Relaxed structures from a DFT study of the aqueous cleavage of the Si-N bond of SiH3-NHSiH3 (a cluster model of hydrogen-rich nitride or polysilazane) by HF with H3O⁺; 3 further explicit waters, its parts already together

They can include metastable forms and fragments. Learned potentials proposed many of the starting structures.

The reactants' complex (1 F, 17 H, 1 N, 4 O and 2 Si atoms, charge +1, singlet), relaxed in B3LYP-D4 in a continuum of water:
25
pbc="F F F"
Si -0.692 -2.575 -0.678
N -0.835 -0.757 -0.782
Si -2.32 0.005 -1.523
F 1.393 0.192 -2.037
O 2.261 -0.158 1.91
O 2.156 1.526 -0.249
O -0.447 0.305 1.753
O -0.061 2.785 0.585
H -1.867 -3.034 0.088
H 0.581 -2.841 0.016
H -0.701 -3.068 -2.067
H 0.013 -0.396 -1.294
H -2.092 1.461 -1.481
H -3.456 -0.42 -0.684
H -2.408 -0.522 -2.898
H -0.375 1.985 1.065
H 2.55 -1.07 1.741
H 2.777 0.135 2.678
H -0.987 0.006 2.5
H 2.298 0.918 0.52
H 1.368 2.083 0.015
H 0.489 0.08 1.971
H 1.773 0.818 -1.214
H -0.724 -0.37 0.2
H -0.697 2.912 -0.136

The products' complex (1 F, 17 H, 1 N, 4 O and 2 Si atoms, charge +1, singlet), relaxed in B3LYP-D4 in a continuum of water:
25
pbc="F F F"
Si 2.03 -0.308 -1.996
N 0.238 -0.069 -1.735
Si -2.56 1.41 0.901
F -4.126 1.05 1.336
O 1.326 0.855 2.097
O 1.031 -1.827 1.669
O -0.905 -2.227 -0.306
O -0.272 1.862 0.22
H 2.163 -1.488 -2.87
H 2.515 0.93 -2.633
H 2.6 -0.523 -0.655
H -0.217 -0.906 -1.298
H -2.216 2.467 1.869
H -2.734 1.847 -0.496
H -1.894 0.111 1.098
H -0.27 0.126 -2.608
H -0.08 2.795 0.039
H 1.256 -0.122 1.937
H 2.264 1.066 1.974
H 1.85 -2.216 1.324
H 0.357 -2.005 0.974
H -1.8 -2.026 0.011
H -0.965 -3.11 -0.705
H 0.369 1.574 0.933
H 0.044 0.732 -1.079

An intermediate (1 F, 17 H, 1 N, 4 O and 2 Si atoms, charge +1, singlet), relaxed in B3LYP-D4 in a continuum of water:
25
pbc="F F F"
Si -1.979 -1.415 -1.385
N -2.634 0.12 -0.754
Si -1.406 1.181 0.661
F -0.427 2.05 1.801
O 0.983 -2.155 1.266
O 2.229 1.657 2.04
O 1.965 0.505 -1.93
O 2.584 -0.3 0.445
H -1.953 -2.364 -0.253
H -2.826 -1.934 -2.483
H -0.614 -1.132 -1.877
H -2.821 0.79 -1.511
H -2.584 2.054 0.832
H -0.49 1.398 -0.478
H -1.337 -0.102 1.397
H 0.771 -2.807 0.578
H -3.541 -0.027 -0.296
H 0.124 -1.779 1.523
H 2.248 -0.107 -2.629
H 2.708 2.457 1.768
H 1.274 1.887 1.983
H 2.331 -0.005 -0.499
H 0.998 0.556 -2.017
H 1.938 -1.033 0.74
H 2.458 0.507 1.078

An intermediate (1 F, 17 H, 1 N, 4 O and 2 Si atoms, charge +1, singlet), relaxed in B3LYP-D4 in a continuum of water:
25
pbc="F F F"
Si -0.668 0.986 -2.766
N 0.145 1.546 -1.259
Si 1.414 0.253 -0.427
F -0.908 -1.69 2.607
O 1.582 -2.656 2.113
O -2.198 -0.771 0.795
O -1.94 1.921 0.752
O 2.656 -1.107 0.331
H -1.338 2.135 -3.409
H -1.64 -0.044 -2.346
H 0.382 0.418 -3.636
H -0.577 1.781 -0.548
H 2.469 0.578 -1.403
H 1.375 0.966 0.862
H 0.496 -0.875 -0.669
H -1.441 -1.293 1.822
H 1.487 -3.569 1.797
H 0.665 -2.343 2.283
H 0.654 2.425 -1.423
H -2.122 0.219 0.776
H -1.858 -1.077 -0.062
H -1.669 2.301 1.604
H -2.739 2.411 0.499
H 2.261 -1.727 1.036
H 3.509 -0.79 0.674
